Relaxed point defects in Zn2Sn2AsP3 (C2)

Each is one defect in a periodic cell, named by the atoms that it adds and removes. Nearby atoms may have rearranged, and its site needn't be the most stable one. Unless it was free, the lattice is the bulk crystal's, which may come from another functional.

Zn in place of one P atom (As6P17Sn12Zn13, charge -1), relaxed in r2SCAN:
48
Lattice="-6.3905 -8.5428 0.0047 6.3905 -8.5428 -0.0047 -5.0962 0 10.2175" pbc="T T T"
As 0.012 -4.375 0.004
Zn -2.013 -11.371 0.624
Zn 4.503 -8.51 0.672
Zn -1.976 -5.679 0.659
P 2.637 -12.699 1.086
P -3.761 -9.903 1.135
P 2.665 -7.094 1.2
Sn 0.673 -8.474 1.917
Sn 0.686 -2.737 1.919
Sn 0.708 -14.125 1.981
P -1.279 -12.591 2.476
P -1.228 -6.984 2.5
P -1.191 -1.187 2.611
Sn -3.147 -14.129 3.147
Sn -3.148 -2.768 3.119
Sn -3.225 -8.412 3.167
P -5.146 -12.758 3.902
P 1.267 -9.937 3.9
Zn -5.222 -7.038 4.052
Zn -0.533 -11.421 4.396
Zn -0.563 -5.701 4.362
Zn -7.066 -8.534 4.659
As -2.636 -4.498 5.034
As -2.638 -15.741 5.125
As -2.486 -10.111 5.056
Zn -4.484 -11.375 5.729
Zn 1.803 -8.551 5.754
Zn -4.601 -5.692 6.059
P 0.036 -7.05 6.24
P 0.034 -12.758 6.3
P -6.364 -10.006 6.319
Sn -1.9 -8.491 6.992
Sn -1.967 -2.874 7.016
Sn -1.938 -14.158 7.054
P -3.833 -12.615 7.647
P -3.824 -1.269 7.627
P -3.81 -7.015 7.769
Sn -5.738 -14.173 8.252
Sn -5.767 -8.517 8.292
Sn -5.745 -2.759 8.293
P -1.276 -9.857 9.034
P -7.704 -7.073 9.027
P -1.332 -4.261 9.02
Zn -3.076 -11.329 9.493
Zn -9.516 -8.54 9.531
Zn -3.095 -5.709 9.625
As -5.053 -15.719 10.193
As -5.084 -10.105 10.215

Zn in place of one P atom (As6P17Sn12Zn13, charge -3), loosely relaxed in r2SCAN:
48
Lattice="-6.3905 -8.5428 0.0047 6.3905 -8.5428 -0.0047 -5.0962 0 10.2175" pbc="T T T"
As -0.001 -4.384 0.002
Zn -2.003 -11.371 0.634
Zn 4.457 -8.499 0.672
Zn -1.994 -5.702 0.679
P 2.541 -12.797 1.066
P -3.764 -9.908 1.146
P 2.66 -7.047 1.234
Sn 0.671 -8.459 1.934
Sn 0.662 -2.736 1.908
Sn 0.659 -14.253 2.063
P -1.282 -12.608 2.494
P -1.265 -7.007 2.53
P -1.297 -1.28 2.556
Sn -3.184 -2.873 3.073
Sn -3.157 -14.116 3.203
Sn -3.349 -8.369 3.215
P -5.16 -12.731 3.919
P 1.281 -9.964 3.883
Zn -5.279 -7.027 4.181
Zn -0.532 -11.428 4.415
Zn -7.01 -8.59 4.443
Zn -0.577 -5.691 4.369
As -2.592 -15.788 5.118
As -2.484 -10.095 5.058
As -2.551 -4.403 5.109
Zn -4.478 -11.347 5.75
Zn 1.82 -8.564 5.747
Zn -4.487 -5.665 5.921
P 0.027 -7.078 6.223
P -6.306 -9.898 6.289
P -6.285 -4.214 6.317
Sn -1.88 -14.167 7.023
Sn -1.933 -8.475 7.01
Sn -1.858 -2.786 7.03
P -3.818 -12.653 7.624
P -3.81 -1.267 7.627
P -3.774 -6.922 7.767
Sn -5.728 -14.207 8.239
Sn -5.711 -8.452 8.26
Sn -5.769 -2.733 8.301
P -7.674 -12.793 9.031
P -7.692 -7.076 9.02
P -1.342 -9.845 9.06
Zn -3.108 -11.366 9.5
Zn -9.527 -8.542 9.53
Zn -3.071 -5.682 9.63
As -5.081 -15.748 10.186
As -5.092 -10.071 10.201

Zn in place of one P atom (As6P17Sn12Zn13, charge +2, atomic moments summing to 0.6 μB), loosely relaxed in r2SCAN:
48
Lattice="-6.3905 -8.5428 0.0047 6.3905 -8.5428 -0.0047 -5.0962 0 10.2175" pbc="T T T"
As 0.008 -15.769 0.013
Zn -1.994 -11.319 0.587
Zn 4.417 -8.511 0.643
Zn -1.993 -5.702 0.69
P 2.589 -12.772 1.148
P 2.609 -7.071 1.145
P -3.802 -9.91 1.175
Sn 0.57 -14.075 1.914
Sn 0.64 -8.463 1.917
Sn 0.655 -2.805 1.915
P -1.323 -12.553 2.497
P -1.252 -1.264 2.513
P -1.295 -6.982 2.563
Sn -3.184 -14.132 3.108
Sn -3.202 -2.775 3.129
Sn -3.169 -8.551 3.223
P -5.154 -12.783 3.921
P 1.264 -9.896 3.911
Zn -5.201 -7.007 4.056
Zn -0.523 -11.366 4.38
Zn -0.534 -5.736 4.412
Zn -7.216 -8.773 4.551
As -2.526 -4.411 5.047
As -2.526 -15.717 5.079
As -2.506 -10.157 5.145
Zn -4.5 -11.426 5.753
Zn 1.876 -8.546 5.765
Zn -4.449 -5.457 6.053
P 0.034 -12.73 6.263
P -6.278 -9.953 6.316
P 0.087 -7.073 6.275
Sn -1.859 -8.494 7.027
Sn -1.918 -2.79 7.026
Sn -1.898 -14.162 7.064
P -3.804 -6.995 7.646
P -3.815 -12.65 7.661
P -3.801 -1.241 7.656
Sn -5.728 -14.162 8.279
Sn -5.743 -8.465 8.301
Sn -5.71 -2.756 8.298
P -7.703 -12.767 9.02
P -1.289 -9.918 9.04
P -7.7 -7.07 9.049
Zn -3.097 -11.368 9.508
Zn -3.11 -5.669 9.54
Zn -9.507 -8.521 9.557
As -5.067 -10.089 10.202
As -5.11 -4.413 10.205

Zn in place of one P atom (As6P17Sn12Zn13, charge -2, atomic moments summing to 0.5 μB), loosely relaxed in r2SCAN:
48
Lattice="-6.3905 -8.5428 0.0047 6.3905 -8.5428 -0.0047 -5.0962 0 10.2175" pbc="T T T"
As 0.007 -4.378 0.002
Zn -2.004 -11.368 0.633
Zn 4.479 -8.502 0.655
Zn -1.984 -5.685 0.67
P 2.585 -12.752 1.086
P -3.764 -9.907 1.143
P 2.661 -7.072 1.218
Sn 0.668 -8.465 1.927
Sn 0.674 -2.74 1.915
Sn 0.679 -14.198 2.022
P -1.278 -12.599 2.487
P -1.249 -6.99 2.518
P -1.251 -1.236 2.568
Sn -3.168 -2.816 3.098
Sn -3.148 -14.125 3.175
Sn -3.292 -8.387 3.189
P -5.148 -12.748 3.911
P 1.27 -9.95 3.892
Zn -5.266 -7.037 4.133
Zn -0.536 -11.425 4.411
Zn -0.568 -5.694 4.368
Zn -7.055 -8.583 4.538
As -2.615 -15.766 5.123
As -2.488 -10.1 5.057
As -2.587 -4.441 5.076
Zn -4.48 -11.363 5.742
Zn 1.811 -8.558 5.751
Zn -4.533 -5.676 5.977
P 0.033 -7.062 6.232
P 0.075 -12.755 6.31
P -6.333 -9.951 6.304
Sn -1.902 -14.164 7.037
Sn -1.914 -8.483 7.002
Sn -1.91 -2.825 7.025
P -3.824 -12.641 7.634
P -3.814 -1.265 7.631
P -3.787 -6.964 7.766
Sn -5.736 -14.188 8.246
Sn -5.736 -8.477 8.272
Sn -5.753 -2.744 8.295
P -7.699 -12.794 9.031
P -1.312 -9.861 9.043
P -7.694 -7.07 9.025
Zn -3.099 -11.357 9.501
Zn -9.514 -8.542 9.533
Zn -3.082 -5.697 9.626
As -5.063 -15.733 10.183
As -5.089 -10.083 10.205

Zn in place of one As atom (As5P18Sn12Zn13, charge +1), loosely relaxed in r2SCAN:
48
Lattice="-6.3905 -8.5428 0.0047 6.3905 -8.5428 -0.0047 -5.0962 0 10.2175" pbc="T T T"
Zn -1.939 -11.413 0.651
Zn 4.174 -8.714 0.719
Zn -2.015 -5.661 0.652
P 2.589 -12.756 1.185
P -3.777 -9.913 1.219
P 2.618 -7.03 1.183
Sn 0.622 -8.443 1.929
Sn 0.641 -2.783 1.916
Sn 0.705 -14.286 2.011
P -1.211 -12.674 2.525
P -1.302 -6.92 2.511
P -1.218 -1.201 2.557
Sn -3.152 -14.135 3.186
Sn -3.167 -8.456 3.223
Sn -3.194 -2.735 3.153
P -5.147 -12.751 3.912
P 1.232 -9.894 3.908
P -5.083 -7.045 4.067
Zn -0.539 -11.397 4.419
Zn -0.605 -5.622 4.355
Zn -6.918 -8.489 4.476
As -2.55 -15.772 5.104
As -2.549 -10.137 5.104
As -2.552 -4.323 5.106
Zn 1.818 -8.49 5.727
Zn -4.562 -11.396 5.781
Zn -4.498 -5.626 5.857
P -0.015 -7.044 6.141
P 0.048 -12.748 6.293
P -6.33 -9.892 6.297
Sn -1.945 -14.135 7.021
Sn -1.93 -8.456 6.985
Sn -1.904 -2.732 7.053
P -3.886 -12.672 7.675
P -3.795 -6.921 7.7
P -3.88 -1.199 7.65
Sn -5.801 -14.285 8.197
Sn -5.719 -8.444 8.279
Sn -5.738 -2.783 8.291
P -7.687 -12.755 9.019
P -1.319 -9.912 8.988
P -7.715 -7.031 9.023
Zn -3.156 -11.412 9.549
Zn -9.27 -8.716 9.489
Zn -3.083 -5.655 9.554
Zn -5.095 -15.755 10.212
As -5.095 -10.053 10.212
As -5.098 -4.398 10.213

Zn in place of one As atom (As5P18Sn12Zn13, charge +3), relaxed in r2SCAN:
48
Lattice="-6.3905 -8.5428 0.0047 6.3905 -8.5428 -0.0047 -5.0962 0 10.2175" pbc="T T T"
Zn -1.979 -11.353 0.64
Zn -2.012 -5.663 0.688
Zn 4.167 -8.702 0.758
P 2.58 -12.769 1.17
P -3.829 -9.892 1.208
P 2.603 -7.033 1.163
Sn 0.62 -8.447 1.93
Sn 0.625 -2.805 1.914
Sn 0.648 -14.171 2.012
P -1.263 -12.626 2.535
P -1.291 -6.93 2.556
P -1.235 -1.242 2.575
Sn -3.173 -14.143 3.181
Sn -3.183 -8.455 3.207
Sn -3.208 -2.751 3.176
P -5.148 -12.762 3.927
P 1.23 -9.899 3.912
P -5.142 -7.069 3.99
Zn -0.578 -5.63 4.402
Zn -0.531 -11.362 4.456
Zn -6.951 -8.5 4.473
As -2.549 -15.776 5.102
As -2.55 -10.13 5.103
As -2.553 -4.371 5.104
Zn -4.566 -11.368 5.75
Zn 1.854 -8.499 5.733
Zn -4.526 -5.632 5.806
P 0.044 -7.068 6.215
P 0.047 -12.759 6.279
P -6.326 -9.902 6.293
Sn -1.926 -14.143 7.023
Sn -1.914 -8.455 6.998
Sn -1.889 -2.751 7.029
P -3.807 -6.931 7.649
P -3.86 -1.24 7.633
P -3.834 -12.625 7.675
Sn -5.746 -14.171 8.194
Sn -5.718 -8.446 8.274
Sn -5.723 -2.803 8.291
P -7.677 -12.767 9.038
P -1.269 -9.892 8.999
P -7.7 -7.032 9.042
Zn -9.263 -8.7 9.451
Zn -3.085 -5.663 9.516
Zn -3.118 -11.352 9.571
Zn -5.097 -15.885 10.212
As -5.098 -10.058 10.211
As -5.096 -4.432 10.21

Zn in place of one As atom (As5P18Sn12Zn13, charge -1), relaxed in r2SCAN:
48
Lattice="-6.3905 -8.5428 0.0047 6.3905 -8.5428 -0.0047 -5.0962 0 10.2175" pbc="T T T"
Zn 4.399 -8.763 0.596
Zn -2.03 -5.668 0.615
Zn -1.947 -11.449 0.684
P 2.715 -7.093 1.121
P 2.614 -12.714 1.183
P -3.743 -9.994 1.215
Sn 0.677 -14.246 1.819
Sn 0.677 -8.469 1.881
Sn 0.628 -2.789 1.92
P -1.267 -6.956 2.463
P -1.207 -12.67 2.554
P -1.25 -1.239 2.577
Sn -3.137 -14.16 3.135
Sn -3.182 -8.456 3.164
Sn -3.184 -2.763 3.174
P 1.229 -9.901 3.901
P -5.101 -7.02 3.948
P 1.242 -4.25 3.885
Zn -0.571 -11.386 4.426
Zn -6.899 -8.476 4.438
Zn -0.581 -5.707 4.356
As -2.557 -15.778 5.084
As -2.563 -10.087 5.083
As -2.554 -4.409 5.08
Zn -4.559 -11.387 5.74
Zn 1.79 -8.482 5.73
Zn -4.529 -5.7 5.809
P -0.006 -7.022 6.221
P 0.032 -12.793 6.273
P -6.35 -9.899 6.269
Sn -1.981 -14.157 7.033
Sn -1.932 -8.453 6.998
Sn -1.93 -2.772 6.994
P -3.907 -12.661 7.619
P -3.862 -1.248 7.59
P -3.845 -6.95 7.701
Sn -5.745 -2.791 8.243
Sn -5.79 -8.465 8.285
Sn -5.788 -14.247 8.357
P -1.366 -9.987 8.95
P -7.723 -12.71 8.993
P -7.835 -7.098 9.044
Zn -3.154 -11.449 9.494
Zn -9.52 -8.77 9.568
Zn -3.086 -5.659 9.552
Zn -5.098 -15.946 10.202
As -5.101 -10.094 10.19
As -5.108 -4.394 10.192

Zn in place of one As atom (As5P18Sn12Zn13, charge -3), relaxed in r2SCAN:
48
Lattice="-6.3905 -8.5428 0.0047 6.3905 -8.5428 -0.0047 -5.0962 0 10.2175" pbc="T T T"
Zn 4.439 -8.594 0.582
Zn -2.063 -5.659 0.626
Zn -1.941 -11.453 0.695
P 2.673 -7.103 1.14
P 2.553 -12.734 1.177
P -3.743 -9.986 1.176
Sn 0.593 -14.308 1.786
Sn 0.628 -8.429 1.898
Sn 0.624 -2.772 1.896
P -1.348 -6.95 2.489
P -1.288 -1.249 2.533
P -1.21 -12.656 2.599
Sn -3.149 -14.158 3.125
Sn -3.25 -8.461 3.151
Sn -3.18 -2.792 3.154
P 1.239 -9.913 3.894
P 1.22 -4.249 3.868
P -5.168 -7.045 3.962
Zn -6.95 -8.52 4.413
Zn -0.595 -5.726 4.372
Zn -0.565 -11.37 4.458
As -2.562 -15.778 5.082
As -2.566 -10.063 5.083
As -2.559 -4.434 5.084
Zn -4.561 -11.381 5.717
Zn 1.827 -8.53 5.742
Zn -4.526 -5.72 5.805
P 0.056 -7.049 6.213
P 0.049 -12.786 6.296
P -6.358 -9.908 6.263
Sn -1.966 -14.162 7.042
Sn -1.864 -8.464 7.011
Sn -1.929 -2.796 7.015
P -3.901 -12.66 7.575
P -3.82 -1.247 7.629
P -3.764 -6.952 7.678
Sn -5.744 -8.428 8.263
Sn -5.734 -2.766 8.267
Sn -5.705 -14.314 8.394
P -7.669 -12.737 8.998
P -1.366 -9.98 8.991
P -7.784 -7.101 9.032
Zn -3.164 -11.451 9.473
Zn -3.053 -5.664 9.548
Zn -9.541 -8.602 9.577
Zn -5.093 -15.987 10.203
As -5.102 -10.078 10.188
As -5.106 -4.412 10.189

Zn in place of one As atom (As5P18Sn12Zn13, charge +2, atomic moments summing to 0.6 μB), relaxed in r2SCAN:
48
Lattice="-6.3905 -8.5428 0.0047 6.3905 -8.5428 -0.0047 -5.0962 0 10.2175" pbc="T T T"
Zn -1.96 -11.379 0.65
Zn 4.171 -8.71 0.748
Zn -2.014 -5.658 0.667
P 2.579 -12.767 1.178
P -3.806 -9.9 1.212
P 2.61 -7.029 1.17
Sn 0.623 -8.444 1.93
Sn 0.634 -2.794 1.917
Sn 0.665 -14.227 2.018
P -1.243 -12.645 2.539
P -1.298 -6.926 2.529
P -1.231 -1.23 2.571
Sn -3.168 -14.138 3.184
Sn -3.177 -8.454 3.214
Sn -3.204 -2.75 3.164
P -5.153 -12.759 3.921
P 1.232 -9.899 3.908
P -5.117 -7.062 4.032
Zn -0.537 -11.374 4.441
Zn -0.592 -5.635 4.377
Zn -6.942 -8.499 4.477
As -2.55 -15.77 5.104
As -2.549 -10.127 5.104
As -2.547 -4.349 5.103
Zn 1.842 -8.501 5.728
Zn -4.563 -11.376 5.76
Zn -4.505 -5.632 5.826
P 0.019 -7.061 6.175
P 0.055 -12.756 6.282
P -6.33 -9.898 6.296
Sn -1.931 -14.135 7.022
Sn -1.92 -8.454 6.994
Sn -1.893 -2.748 7.042
P -3.868 -1.228 7.637
P -3.856 -12.642 7.668
P -3.801 -6.925 7.674
Sn -5.761 -14.229 8.192
Sn -5.72 -8.446 8.276
Sn -5.732 -2.793 8.289
P -7.673 -12.764 9.03
P -1.293 -9.9 8.998
P -7.709 -7.031 9.032
Zn -9.268 -8.711 9.462
Zn -3.082 -5.656 9.534
Zn -3.138 -11.38 9.56
Zn -5.096 -15.802 10.216
As -5.097 -10.053 10.213
As -5.096 -4.412 10.211

Zn in place of one As atom (As5P18Sn12Zn13, charge -2, atomic moments summing to 0.5 μB), relaxed in r2SCAN:
48
Lattice="-6.3905 -8.5428 0.0047 6.3905 -8.5428 -0.0047 -5.0962 0 10.2175" pbc="T T T"
Zn 4.43 -8.674 0.593
Zn -2.044 -5.661 0.614
Zn -1.947 -11.449 0.686
P 2.685 -7.104 1.137
P 2.581 -12.729 1.182
P -3.747 -9.984 1.187
Sn 0.624 -14.274 1.805
Sn 0.651 -8.454 1.891
Sn 0.628 -2.779 1.91
P -1.307 -6.956 2.47
P -1.216 -12.657 2.578
P -1.273 -1.251 2.556
Sn -3.144 -14.161 3.131
Sn -3.216 -8.462 3.154
Sn -3.184 -2.78 3.165
P 1.232 -9.909 3.901
P 1.23 -4.251 3.878
P -5.133 -7.034 3.952
Zn -0.571 -11.378 4.446
Zn -6.924 -8.501 4.423
Zn -0.59 -5.721 4.359
As -2.559 -15.782 5.084
As -2.565 -10.072 5.086
As -2.554 -4.421 5.083
Zn -4.559 -11.382 5.727
Zn 1.807 -8.508 5.74
Zn -4.525 -5.711 5.805
P 0.022 -7.035 6.217
P 0.043 -12.791 6.285
P -6.354 -9.903 6.265
Sn -1.972 -14.159 7.036
Sn -1.899 -8.459 7.01
Sn -1.929 -2.783 7.006
P -3.898 -12.654 7.596
P -3.839 -1.249 7.612
P -3.808 -6.952 7.691
Sn -5.764 -8.452 8.275
Sn -5.737 -2.779 8.255
Sn -5.736 -14.277 8.369
P -7.693 -12.729 8.992
P -1.361 -9.981 8.974
P -7.797 -7.1 9.031
Zn -3.152 -11.448 9.487
Zn -9.547 -8.667 9.574
Zn -3.067 -5.667 9.552
Zn -5.105 -15.956 10.2
As -5.1 -10.088 10.19
As -5.102 -4.403 10.191

Zn in place of one Sn atom (As6P18Sn11Zn13, charge -2), relaxed in r2SCAN:
48
Lattice="-6.3905 -8.5428 0.0047 6.3905 -8.5428 -0.0047 -5.0962 0 10.2175" pbc="T T T"
As 0.001 -10.088 0.001
As -0.005 -4.391 0.007
As 0.045 -15.677 0.135
Zn 4.482 -8.501 0.636
Zn -1.981 -11.408 0.732
Zn -2.042 -5.642 0.689
P 2.492 -12.832 1.2
P -3.784 -9.906 1.181
P 2.618 -7.076 1.193
Sn 0.636 -8.469 1.94
Sn 0.64 -2.761 1.938
Zn 0.652 -14.134 1.974
P -1.17 -12.711 2.513
P -1.288 -6.952 2.55
P -1.279 -1.252 2.559
Sn -3.115 -14.118 3.149
Sn -3.201 -2.814 3.094
Sn -3.257 -8.424 3.189
P -5.195 -6.993 3.838
P -5.143 -12.777 3.92
P 1.245 -9.931 3.92
Zn -0.579 -11.42 4.385
Zn -6.9 -8.506 4.43
Zn -0.575 -5.689 4.435
As -2.539 -15.773 5.092
As -2.537 -10.075 5.087
As -2.562 -4.381 5.094
Zn -4.54 -5.751 5.731
Zn -4.52 -11.384 5.768
Zn 1.862 -8.535 5.756
P 0.061 -12.777 6.277
P -6.334 -9.916 6.29
P 0.057 -7.064 6.292
Sn -1.917 -14.167 7.042
Sn -1.908 -8.482 7.041
Sn -1.909 -2.788 7.042
P -3.833 -12.646 7.663
P -3.815 -6.942 7.673
P -3.818 -1.247 7.662
Sn -5.707 -14.221 8.348
Sn -5.738 -8.468 8.291
Sn -5.733 -2.781 8.273
P -7.682 -12.764 9.043
P -1.308 -9.922 9.042
P -7.711 -7.067 9.046
Zn -3.089 -11.426 9.586
Zn -9.58 -8.497 9.577
Zn -3.095 -5.687 9.57

Sn in place of one P atom (As6P17Sn13Zn12, charge -1), relaxed in r2SCAN:
48
Lattice="-6.3905 -8.5428 0.0047 6.3905 -8.5428 -0.0047 -5.0962 0 10.2175" pbc="T T T"
As 0.011 -4.379 0.005
Zn -2.003 -11.377 0.626
Zn 4.432 -8.515 0.662
Zn -1.977 -5.693 0.657
P 2.591 -12.764 1.09
P -3.777 -9.922 1.124
P 2.65 -7.058 1.221
Sn 0.61 -14.132 1.868
Sn 0.681 -8.473 1.921
Sn 0.656 -2.758 1.927
P -1.292 -12.586 2.512
P -1.222 -6.969 2.515
P -1.314 -1.299 2.528
Sn -3.128 -8.505 3.132
Sn -3.203 -2.841 3.118
Sn -3.157 -14.137 3.193
P -5.149 -12.75 3.922
P 1.259 -9.946 3.898
Sn -5.236 -7.066 4.103
Zn -0.528 -11.42 4.439
Zn -0.558 -5.695 4.397
Zn -7.137 -8.688 4.48
As -2.611 -15.772 5.137
As -2.499 -10.125 5.088
As -2.511 -4.37 5.116
Zn -4.515 -11.367 5.757
Zn 1.813 -8.556 5.754
Zn -4.445 -5.56 5.987
P 0.029 -7.078 6.238
P 0.081 -12.726 6.343
P -6.338 -9.934 6.322
Sn -1.892 -14.159 7.045
Sn -1.927 -8.471 7.011
Sn -1.895 -2.78 7.066
P -3.82 -12.641 7.637
P -3.822 -1.247 7.641
P -3.783 -6.939 7.762
Sn -5.736 -14.181 8.224
Sn -5.722 -8.458 8.28
Sn -5.748 -2.731 8.321
P -7.687 -12.794 9.032
P -1.324 -9.865 9.034
P -7.694 -7.071 9.031
Zn -3.103 -11.359 9.505
Zn -9.515 -8.524 9.53
Zn -3.083 -5.691 9.624
As -5.104 -15.762 10.155
As -5.091 -10.083 10.205

Sn in place of one Zn atom (As6P18Sn13Zn11, charge +2), loosely relaxed in r2SCAN:
48
Lattice="-6.3905 -8.5428 0.0047 6.3905 -8.5428 -0.0047 -5.0962 0 10.2175" pbc="T T T"
As 0.008 -10.084 0.005
Zn 4.4 -8.497 0.618
Zn -1.974 -11.376 0.652
Zn -1.976 -5.694 0.68
P 2.618 -12.763 1.156
P -3.774 -9.916 1.159
P 2.604 -7.072 1.163
Sn 0.621 -14.127 1.864
Sn 0.643 -8.469 1.931
Sn 0.698 -2.82 1.908
P -1.266 -12.618 2.548
P -1.3 -1.33 2.458
P -1.264 -6.947 2.55
Sn -3.188 -14.128 3.102
Sn -3.122 -8.522 3.152
Sn -3.243 -2.822 3.191
P -5.153 -12.776 3.931
P 1.223 -9.923 3.921
P -5.049 -6.993 3.895
Zn -0.57 -11.388 4.445
Zn -0.545 -5.719 4.433
Sn -6.991 -8.508 4.455
As -2.54 -10.089 5.12
As -2.529 -4.416 5.1
As -2.687 -15.686 5.161
Zn -4.483 -11.418 5.751
Zn 1.786 -8.62 5.798
Zn -4.522 -5.659 5.831
P 0.069 -12.747 6.285
P 0.056 -7.078 6.282
P -6.306 -9.983 6.385
Sn -1.908 -8.472 7.049
Sn -1.877 -14.109 7.109
Sn -1.963 -2.827 7.066
P -3.828 -12.629 7.671
P -3.806 -6.937 7.667
P -3.818 -1.255 7.677
Sn -5.731 -14.171 8.267
Sn -5.708 -8.423 8.341
Sn -5.735 -2.767 8.295
P -1.31 -9.915 9.036
P -7.689 -12.775 9.05
P -7.704 -7.066 9.056
Zn -3.11 -11.367 9.546
Zn -9.499 -8.533 9.55
Zn -3.108 -5.68 9.549
As -5.09 -15.784 10.2
As -5.101 -4.4 10.207

Sn in place of one Zn atom (As6P18Sn13Zn11, charge +1, atomic moments summing to 0.5 μB), loosely relaxed in r2SCAN:
48
Lattice="-6.3905 -8.5428 0.0047 6.3905 -8.5428 -0.0047 -5.0962 0 10.2175" pbc="T T T"
As 0.028 -10.103 0.043
Zn 4.363 -8.491 0.576
Zn -1.982 -11.381 0.666
Zn -1.973 -5.687 0.673
P 2.635 -12.731 1.122
P -3.787 -9.914 1.166
P 2.585 -7.077 1.187
Sn 0.645 -14.09 1.83
Sn 0.653 -2.802 1.898
Sn 0.652 -8.491 1.969
P -1.366 -1.344 2.381
P -1.248 -6.945 2.542
P -1.269 -12.622 2.555
Sn -3.185 -14.137 3.132
Sn -3.147 -8.468 3.137
Sn -3.239 -2.823 3.182
P -4.991 -6.865 3.84
P -5.157 -12.755 3.918
P 1.229 -9.933 3.96
Zn -0.584 -11.382 4.45
Sn -6.871 -8.568 4.435
Zn -0.551 -5.697 4.423
As -2.634 -15.72 5.138
As -2.57 -10.073 5.086
As -2.518 -4.391 5.123
Zn -4.496 -11.422 5.766
Zn 1.821 -8.59 5.807
Zn -4.511 -5.628 5.833
P 0.052 -12.749 6.29
P 0.059 -7.063 6.269
P -6.306 -10.061 6.516
Sn -1.921 -8.451 7.002
Sn -1.886 -14.146 7.095
Sn -1.954 -2.846 7.131
P -3.818 -12.642 7.666
P -3.838 -6.951 7.66
P -3.821 -1.257 7.685
Sn -5.732 -14.175 8.273
Sn -5.743 -2.763 8.291
Sn -5.716 -8.465 8.38
P -1.321 -9.889 8.98
P -7.701 -12.825 9.099
P -7.707 -7.08 9.064
Zn -3.09 -11.35 9.518
Zn -9.51 -8.537 9.557
Zn -3.117 -5.723 9.552
As -5.103 -15.786 10.204
As -5.091 -4.408 10.192
